Relaxed surfaces of WMn3Ni12 (Im-3m)

Miller indices refer to the conventional cell with roughly a = 7.1 Å. A slab's termination, or an adsorbate's site, needn't be the most stable one. Unless it was free, the lattice is the bulk crystal's, which may come from another functional.

A (111) slab (15 Mn, 60 Ni and 5 W atoms, net moment 84.2 μB), relaxed in r2SCAN:
80
Lattice="10.0752 0 0 5.0376 8.7254 0 0 0 22.9796" pbc="T T F"
Mn 10.075 2.907 7.274
Mn 7.555 7.272 7.274
Mn 12.595 7.272 7.274
Ni 1.262 0.729 7.437
Ni 8.813 0.729 7.437
Ni 3.79 0.753 7.445
Ni 6.285 0.753 7.445
Ni 2.547 2.905 7.445
Ni 7.528 2.905 7.445
Ni 3.795 5.067 7.445
Ni 6.28 5.067 7.445
Ni 8.807 5.085 7.403
Ni 11.343 5.085 7.403
Ni 5.038 7.268 7.437
Ni 10.075 7.281 7.403
W 5.038 2.908 7.488
Mn 2.515 1.452 9.439
Mn 7.56 1.452 9.439
Ni 10.075 1.464 9.435
Ni 8.828 3.634 9.423
Ni 11.323 3.634 9.423
Mn 5.038 5.821 9.439
Ni 7.561 5.828 9.423
W 10.075 5.817 9.368
Ni 12.589 5.828 9.423
Ni 6.306 7.993 9.435
Ni 8.808 7.989 9.423
Ni 11.342 7.989 9.423
Ni 13.845 7.993 9.435
Ni 5.038 1.459 9.462
Ni 3.783 3.633 9.462
Ni 6.293 3.633 9.462
W 0 0 11.49
Ni 2.511 0 11.49
Mn 5.038 0 11.49
Ni 7.564 0 11.49
Ni 1.255 2.174 11.49
Ni 3.784 2.185 11.516
Ni 6.291 2.185 11.516
Ni 8.82 2.174 11.49
Mn 2.519 4.363 11.49
Ni 5.038 4.356 11.516
Mn 7.556 4.363 11.49
Ni 10.075 4.369 11.464
Ni 8.822 6.541 11.464
Ni 11.329 6.541 11.464
Ni 3.782 6.551 11.49
Ni 6.293 6.551 11.49
Ni 1.268 0.732 13.544
Ni 8.807 0.732 13.544
Mn 10.075 2.904 13.541
Ni 8.82 5.092 13.518
Ni 11.33 5.092 13.518
Ni 5.038 7.261 13.544
Mn 7.553 7.273 13.541
Ni 10.075 7.266 13.518
Mn 12.598 7.273 13.541
Ni 3.771 0.737 13.557
Ni 6.304 0.737 13.557
Ni 2.523 2.897 13.557
W 5.038 2.908 13.611
Ni 7.552 2.897 13.557
Ni 3.79 5.091 13.557
Ni 6.285 5.091 13.557
Ni 10.075 1.458 15.543
Ni 8.833 3.659 15.534
Ni 11.318 3.659 15.534
Ni 7.585 5.82 15.534
W 10.075 5.817 15.491
Ni 12.566 5.82 15.534
Ni 6.3 7.997 15.543
Ni 8.827 7.972 15.534
Ni 11.323 7.972 15.534
Ni 13.85 7.997 15.543
Ni 5.038 1.444 15.577
Ni 3.77 3.641 15.577
Ni 6.306 3.641 15.577
Mn 2.518 1.454 15.706
Mn 7.557 1.454 15.706
Mn 5.038 5.818 15.706

A (111) slab with H added as an adsorbate (1 H, 15 Mn, 60 Ni and 5 W atoms, net moment 83.5 μB), relaxed in r2SCAN with the first 48 atoms held:
81
Lattice="10.0752 0 0 5.0376 8.7254 0 0 0 22.9796" pbc="T T F"
Mn 10.075 2.907 6.024
Mn 7.555 7.272 6.024
Mn 12.595 7.272 6.024
Ni 1.262 0.729 6.187
Ni 8.813 0.729 6.187
Ni 3.79 0.753 6.195
Ni 6.285 0.753 6.195
Ni 2.547 2.905 6.195
W 5.038 2.908 6.238
Ni 7.528 2.905 6.195
Ni 3.795 5.067 6.195
Ni 6.28 5.067 6.195
Ni 8.807 5.085 6.153
Ni 11.343 5.085 6.153
Ni 5.038 7.268 6.187
Ni 10.075 7.281 6.153
W 10.075 5.817 8.118
Mn 2.515 1.452 8.189
Ni 5.038 1.459 8.212
Mn 7.56 1.452 8.189
Ni 10.075 1.464 8.185
Ni 3.783 3.633 8.212
Ni 6.293 3.633 8.212
Ni 8.828 3.634 8.173
Ni 11.323 3.634 8.173
Mn 5.038 5.821 8.189
Ni 7.561 5.828 8.173
Ni 12.589 5.828 8.173
Ni 6.306 7.993 8.185
Ni 8.808 7.989 8.173
Ni 11.342 7.989 8.173
Ni 13.845 7.993 8.185
W 0 0 10.24
Ni 2.511 0 10.24
Mn 5.038 0 10.24
Ni 7.564 0 10.24
Ni 1.255 2.174 10.24
Ni 8.82 2.174 10.24
Mn 2.519 4.363 10.24
Mn 7.556 4.363 10.24
Ni 10.075 4.369 10.214
Ni 8.822 6.541 10.214
Ni 11.329 6.541 10.214
Ni 3.782 6.551 10.24
Ni 6.293 6.551 10.24
Ni 3.784 2.185 10.266
Ni 6.291 2.185 10.266
Ni 5.038 4.356 10.266
Ni 1.265 0.733 12.292
Ni 3.775 0.734 12.309
Ni 6.305 0.738 12.306
Ni 8.805 0.734 12.291
Ni 2.525 2.898 12.302
Ni 7.551 2.896 12.306
Mn 10.075 2.908 12.292
Ni 3.79 5.09 12.302
Ni 6.289 5.089 12.309
Ni 8.815 5.093 12.273
Ni 11.329 5.093 12.267
Ni 5.035 7.263 12.292
Mn 7.552 7.273 12.284
Ni 10.072 7.27 12.273
Mn 12.594 7.271 12.292
W 5.034 2.911 12.368
W 10.092 5.807 14.23
Ni 5.044 1.444 14.327
Ni 10.073 1.455 14.285
Ni 3.771 3.64 14.325
Ni 6.309 3.635 14.327
Ni 8.827 3.66 14.284
Ni 11.316 3.657 14.284
Ni 7.593 5.826 14.322
Ni 12.566 5.822 14.284
Ni 6.299 7.997 14.306
Ni 8.826 7.962 14.322
Ni 11.319 7.976 14.284
Ni 13.852 8 14.285
Mn 2.52 1.467 14.448
Mn 5.028 5.809 14.448
Mn 7.56 1.452 14.457
H 7.559 7.27 15.218

A (111) slab with H added as an adsorbate (1 H, 15 Mn, 60 Ni and 5 W atoms, net moment 83.7 μB), relaxed in r2SCAN with the first 48 atoms held:
81
Lattice="10.0752 0 0 5.0376 8.7254 0 0 0 22.9796" pbc="T T F"
Mn 10.075 2.907 6.024
Mn 7.555 7.272 6.024
Mn 12.595 7.272 6.024
Ni 1.262 0.729 6.187
Ni 8.813 0.729 6.187
Ni 3.79 0.753 6.195
Ni 6.285 0.753 6.195
Ni 2.547 2.905 6.195
W 5.038 2.908 6.238
Ni 7.528 2.905 6.195
Ni 3.795 5.067 6.195
Ni 6.28 5.067 6.195
Ni 8.807 5.085 6.153
Ni 11.343 5.085 6.153
Ni 5.038 7.268 6.187
Ni 10.075 7.281 6.153
W 10.075 5.817 8.118
Mn 2.515 1.452 8.189
Ni 5.038 1.459 8.212
Mn 7.56 1.452 8.189
Ni 10.075 1.464 8.185
Ni 3.783 3.633 8.212
Ni 6.293 3.633 8.212
Ni 8.828 3.634 8.173
Ni 11.323 3.634 8.173
Mn 5.038 5.821 8.189
Ni 7.561 5.828 8.173
Ni 12.589 5.828 8.173
Ni 6.306 7.993 8.185
Ni 8.808 7.989 8.173
Ni 11.342 7.989 8.173
Ni 13.845 7.993 8.185
W 0 0 10.24
Ni 2.511 0 10.24
Mn 5.038 0 10.24
Ni 7.564 0 10.24
Ni 1.255 2.174 10.24
Ni 8.82 2.174 10.24
Mn 2.519 4.363 10.24
Mn 7.556 4.363 10.24
Ni 10.075 4.369 10.214
Ni 8.822 6.541 10.214
Ni 11.329 6.541 10.214
Ni 3.782 6.551 10.24
Ni 6.293 6.551 10.24
Ni 3.784 2.185 10.266
Ni 6.291 2.185 10.266
Ni 5.038 4.356 10.266
Ni 1.264 0.73 12.299
Ni 3.771 0.738 12.306
Ni 6.303 0.738 12.307
Ni 8.804 0.734 12.292
Ni 2.522 2.9 12.302
Ni 7.55 2.898 12.306
Mn 10.073 2.908 12.292
Ni 3.791 5.093 12.308
Ni 6.287 5.089 12.298
Ni 8.81 5.099 12.282
Ni 11.326 5.094 12.27
Ni 5.036 7.265 12.29
Mn 7.553 7.274 12.288
Ni 10.073 7.267 12.269
Mn 12.596 7.272 12.29
W 5.033 2.913 12.365
W 10.085 5.811 14.24
Ni 5.04 1.445 14.327
Ni 10.07 1.454 14.287
Ni 3.772 3.646 14.325
Ni 6.304 3.627 14.323
Ni 8.827 3.655 14.286
Ni 11.317 3.661 14.286
Ni 7.598 5.822 14.321
Ni 12.569 5.82 14.285
Ni 6.309 8.001 14.311
Ni 8.842 7.982 14.284
Ni 11.324 7.971 14.285
Ni 13.842 8 14.284
Mn 2.519 1.467 14.447
Mn 7.556 1.452 14.46
Mn 5.039 5.812 14.452
H 6.593 6.687 15.308

A (111) slab with H added as an adsorbate (1 H, 15 Mn, 60 Ni and 5 W atoms, net moment 83.8 μB), relaxed in r2SCAN with the first 48 atoms held:
81
Lattice="10.0752 0 0 5.0376 8.7254 0 0 0 22.9796" pbc="T T F"
Mn 10.075 2.907 6.024
Mn 7.555 7.272 6.024
Mn 12.595 7.272 6.024
Ni 1.262 0.729 6.187
Ni 8.813 0.729 6.187
Ni 3.79 0.753 6.195
Ni 6.285 0.753 6.195
Ni 2.547 2.905 6.195
W 5.038 2.908 6.238
Ni 7.528 2.905 6.195
Ni 3.795 5.067 6.195
Ni 6.28 5.067 6.195
Ni 8.807 5.085 6.153
Ni 11.343 5.085 6.153
Ni 5.038 7.268 6.187
Ni 10.075 7.281 6.153
W 10.075 5.817 8.118
Mn 2.515 1.452 8.189
Ni 5.038 1.459 8.212
Mn 7.56 1.452 8.189
Ni 10.075 1.464 8.185
Ni 3.783 3.633 8.212
Ni 6.293 3.633 8.212
Ni 8.828 3.634 8.173
Ni 11.323 3.634 8.173
Mn 5.038 5.821 8.189
Ni 7.561 5.828 8.173
Ni 12.589 5.828 8.173
Ni 6.306 7.993 8.185
Ni 8.808 7.989 8.173
Ni 11.342 7.989 8.173
Ni 13.845 7.993 8.185
W 0 0 10.24
Ni 2.511 0 10.24
Mn 5.038 0 10.24
Ni 7.564 0 10.24
Ni 1.255 2.174 10.24
Ni 8.82 2.174 10.24
Mn 2.519 4.363 10.24
Mn 7.556 4.363 10.24
Ni 10.075 4.369 10.214
Ni 8.822 6.541 10.214
Ni 11.329 6.541 10.214
Ni 3.782 6.551 10.24
Ni 6.293 6.551 10.24
Ni 3.784 2.185 10.266
Ni 6.291 2.185 10.266
Ni 5.038 4.356 10.266
Ni 1.257 0.726 12.288
Ni 3.77 0.735 12.305
Ni 6.304 0.736 12.304
Ni 8.807 0.733 12.298
Ni 2.522 2.898 12.305
Ni 7.55 2.899 12.303
Mn 10.076 2.901 12.292
Ni 3.79 5.091 12.304
Ni 6.286 5.089 12.303
Ni 8.82 5.092 12.268
Ni 11.329 5.091 12.27
Ni 5.038 7.261 12.298
Mn 7.55 7.275 12.292
Ni 10.073 7.266 12.27
Mn 12.598 7.274 12.291
W 5.035 2.907 12.366
W 10.076 5.818 14.24
Ni 5.033 1.444 14.324
Ni 10.074 1.47 14.333
Ni 3.767 3.637 14.324
Ni 6.306 3.641 14.323
Ni 8.836 3.651 14.28
Ni 11.316 3.673 14.292
Ni 7.58 5.826 14.28
Ni 12.566 5.82 14.285
Ni 6.31 7.99 14.333
Ni 8.839 7.964 14.292
Ni 11.324 7.972 14.285
Ni 13.84 7.99 14.295
Mn 2.523 1.456 14.447
Mn 7.549 1.455 14.449
Mn 5.035 5.81 14.449
H 1.021 0.589 15.296

A (111) slab with Cl added as an adsorbate (1 Cl, 15 Mn, 60 Ni and 5 W atoms, net moment 85.1 μB), relaxed in r2SCAN with the first 48 atoms held:
81
Lattice="10.0752 0 0 5.0376 8.7254 0 0 0 22.9796" pbc="T T F"
Mn 10.075 2.907 6.024
Mn 7.555 7.272 6.024
Mn 12.595 7.272 6.024
Ni 1.262 0.729 6.187
Ni 8.813 0.729 6.187
Ni 3.79 0.753 6.195
Ni 6.285 0.753 6.195
Ni 2.547 2.905 6.195
W 5.038 2.908 6.238
Ni 7.528 2.905 6.195
Ni 3.795 5.067 6.195
Ni 6.28 5.067 6.195
Ni 8.807 5.085 6.153
Ni 11.343 5.085 6.153
Ni 5.038 7.268 6.187
Ni 10.075 7.281 6.153
W 10.075 5.817 8.118
Mn 2.515 1.452 8.189
Ni 5.038 1.459 8.212
Mn 7.56 1.452 8.189
Ni 10.075 1.464 8.185
Ni 3.783 3.633 8.212
Ni 6.293 3.633 8.212
Ni 8.828 3.634 8.173
Ni 11.323 3.634 8.173
Mn 5.038 5.821 8.189
Ni 7.561 5.828 8.173
Ni 12.589 5.828 8.173
Ni 6.306 7.993 8.185
Ni 8.808 7.989 8.173
Ni 11.342 7.989 8.173
Ni 13.845 7.993 8.185
W 0 0 10.24
Ni 2.511 0 10.24
Mn 5.038 0 10.24
Ni 7.564 0 10.24
Ni 1.255 2.174 10.24
Ni 8.82 2.174 10.24
Mn 2.519 4.363 10.24
Mn 7.556 4.363 10.24
Ni 10.075 4.369 10.214
Ni 8.822 6.541 10.214
Ni 11.329 6.541 10.214
Ni 3.782 6.551 10.24
Ni 6.293 6.551 10.24
Ni 3.784 2.185 10.266
Ni 6.291 2.185 10.266
Ni 5.038 4.356 10.266
Ni 1.266 0.731 12.288
Ni 3.768 0.735 12.293
Ni 6.299 0.734 12.3
Ni 8.802 0.725 12.289
Ni 2.52 2.896 12.293
Ni 7.559 2.9 12.32
Mn 10.062 2.904 12.3
Ni 3.785 5.088 12.3
Ni 6.291 5.096 12.32
Ni 8.835 5.101 12.301
Ni 11.317 5.088 12.272
Ni 5.029 7.26 12.289
Mn 7.546 7.262 12.3
Ni 10.065 7.256 12.272
Mn 12.584 7.266 12.285
W 5.035 2.907 12.351
Ni 5.023 1.438 14.322
Ni 10.07 1.436 14.284
Ni 3.757 3.631 14.322
Ni 6.256 3.612 14.314
Ni 8.779 3.629 14.329
Ni 11.342 3.644 14.266
Ni 7.532 5.788 14.329
W 10.113 5.838 14.293
Ni 12.557 5.818 14.284
Ni 6.279 8.003 14.284
Ni 8.827 8 14.266
Ni 11.317 7.965 14.284
Ni 13.839 7.99 14.286
Mn 7.538 1.438 14.443
Mn 2.514 1.451 14.438
Mn 5.014 5.809 14.443
Cl 8.846 5.107 16.217

A (111) slab with Cl added as an adsorbate (1 Cl, 15 Mn, 60 Ni and 5 W atoms, net moment 84 μB), relaxed in r2SCAN with the first 48 atoms held:
81
Lattice="10.0752 0 0 5.0376 8.7254 0 0 0 22.9796" pbc="T T F"
Mn 10.075 2.907 6.024
Mn 7.555 7.272 6.024
Mn 12.595 7.272 6.024
Ni 1.262 0.729 6.187
Ni 8.813 0.729 6.187
Ni 3.79 0.753 6.195
Ni 6.285 0.753 6.195
Ni 2.547 2.905 6.195
W 5.038 2.908 6.238
Ni 7.528 2.905 6.195
Ni 3.795 5.067 6.195
Ni 6.28 5.067 6.195
Ni 8.807 5.085 6.153
Ni 11.343 5.085 6.153
Ni 5.038 7.268 6.187
Ni 10.075 7.281 6.153
W 10.075 5.817 8.118
Mn 2.515 1.452 8.189
Ni 5.038 1.459 8.212
Mn 7.56 1.452 8.189
Ni 10.075 1.464 8.185
Ni 3.783 3.633 8.212
Ni 6.293 3.633 8.212
Ni 8.828 3.634 8.173
Ni 11.323 3.634 8.173
Mn 5.038 5.821 8.189
Ni 7.561 5.828 8.173
Ni 12.589 5.828 8.173
Ni 6.306 7.993 8.185
Ni 8.808 7.989 8.173
Ni 11.342 7.989 8.173
Ni 13.845 7.993 8.185
W 0 0 10.24
Ni 2.511 0 10.24
Mn 5.038 0 10.24
Ni 7.564 0 10.24
Ni 1.255 2.174 10.24
Ni 8.82 2.174 10.24
Mn 2.519 4.363 10.24
Mn 7.556 4.363 10.24
Ni 10.075 4.369 10.214
Ni 8.822 6.541 10.214
Ni 11.329 6.541 10.214
Ni 3.782 6.551 10.24
Ni 6.293 6.551 10.24
Ni 3.784 2.185 10.266
Ni 6.291 2.185 10.266
Ni 5.038 4.356 10.266
Ni 1.271 0.731 12.288
Ni 6.301 0.744 12.315
Ni 8.798 0.737 12.301
Ni 3.785 0.751 12.335
Ni 2.518 2.896 12.302
W 5.037 2.909 12.334
Ni 7.544 2.896 12.315
Mn 10.07 2.904 12.287
Ni 3.789 5.097 12.302
Ni 6.28 5.072 12.335
Ni 8.817 5.092 12.268
Ni 11.328 5.094 12.266
Ni 5.04 7.259 12.288
Mn 7.554 7.273 12.287
Ni 10.074 7.269 12.268
Mn 12.595 7.278 12.287
W 10.072 5.819 14.241
Ni 10.073 1.456 14.285
Ni 3.722 3.668 14.285
Ni 8.847 3.667 14.275
Ni 11.31 3.66 14.282
Ni 7.588 5.83 14.289
Ni 12.56 5.826 14.282
Ni 6.296 7.999 14.285
Ni 8.821 7.964 14.289
Ni 11.323 7.956 14.275
Ni 13.851 7.999 14.285
Ni 4.998 1.446 14.358
Ni 6.284 3.674 14.358
Mn 7.585 1.438 14.485
Mn 2.494 1.452 14.451
Mn 5.027 5.84 14.451
Cl 6.079 2.307 16.187

A (111) slab with Cl added as an adsorbate (1 Cl, 15 Mn, 60 Ni and 5 W atoms, net moment 85.7 μB), relaxed in r2SCAN with the first 48 atoms held:
81
Lattice="10.0752 0 0 5.0376 8.7254 0 0 0 22.9796" pbc="T T F"
Mn 10.075 2.907 6.024
Mn 7.555 7.272 6.024
Mn 12.595 7.272 6.024
Ni 1.262 0.729 6.187
Ni 8.813 0.729 6.187
Ni 3.79 0.753 6.195
Ni 6.285 0.753 6.195
Ni 2.547 2.905 6.195
W 5.038 2.908 6.238
Ni 7.528 2.905 6.195
Ni 3.795 5.067 6.195
Ni 6.28 5.067 6.195
Ni 8.807 5.085 6.153
Ni 11.343 5.085 6.153
Ni 5.038 7.268 6.187
Ni 10.075 7.281 6.153
W 10.075 5.817 8.118
Mn 2.515 1.452 8.189
Ni 5.038 1.459 8.212
Mn 7.56 1.452 8.189
Ni 10.075 1.464 8.185
Ni 3.783 3.633 8.212
Ni 6.293 3.633 8.212
Ni 8.828 3.634 8.173
Ni 11.323 3.634 8.173
Mn 5.038 5.821 8.189
Ni 7.561 5.828 8.173
Ni 12.589 5.828 8.173
Ni 6.306 7.993 8.185
Ni 8.808 7.989 8.173
Ni 11.342 7.989 8.173
Ni 13.845 7.993 8.185
W 0 0 10.24
Ni 2.511 0 10.24
Mn 5.038 0 10.24
Ni 7.564 0 10.24
Ni 1.255 2.174 10.24
Ni 8.82 2.174 10.24
Mn 2.519 4.363 10.24
Mn 7.556 4.363 10.24
Ni 10.075 4.369 10.214
Ni 8.822 6.541 10.214
Ni 11.329 6.541 10.214
Ni 3.782 6.551 10.24
Ni 6.293 6.551 10.24
Ni 3.784 2.185 10.266
Ni 6.291 2.185 10.266
Ni 5.038 4.356 10.266
Ni 1.271 0.734 12.288
Ni 3.778 0.735 12.297
Ni 6.297 0.735 12.297
Ni 8.804 0.734 12.288
Ni 2.526 2.904 12.297
Ni 7.55 2.904 12.297
Mn 10.075 2.905 12.271
Ni 3.785 5.086 12.297
Ni 6.29 5.086 12.297
Ni 8.846 5.107 12.303
Ni 11.305 5.107 12.303
Ni 10.075 7.236 12.303
Ni 5.038 7.258 12.288
Mn 7.553 7.273 12.271
Mn 12.597 7.273 12.271
W 5.038 2.908 12.363
Ni 5.038 1.447 14.323
Ni 10.075 1.448 14.276
Ni 3.772 3.639 14.323
Ni 6.304 3.639 14.323
Ni 8.832 3.655 14.265
Ni 11.318 3.655 14.265
Ni 7.581 5.822 14.265
Ni 12.569 5.822 14.265
Ni 6.292 8.001 14.276
Ni 8.824 7.974 14.265
Ni 11.326 7.974 14.265
Ni 13.859 8.001 14.276
Mn 2.524 1.457 14.44
Mn 7.551 1.457 14.44
Mn 5.038 5.811 14.44
W 10.075 5.817 14.506
Cl 10.075 5.817 16.777
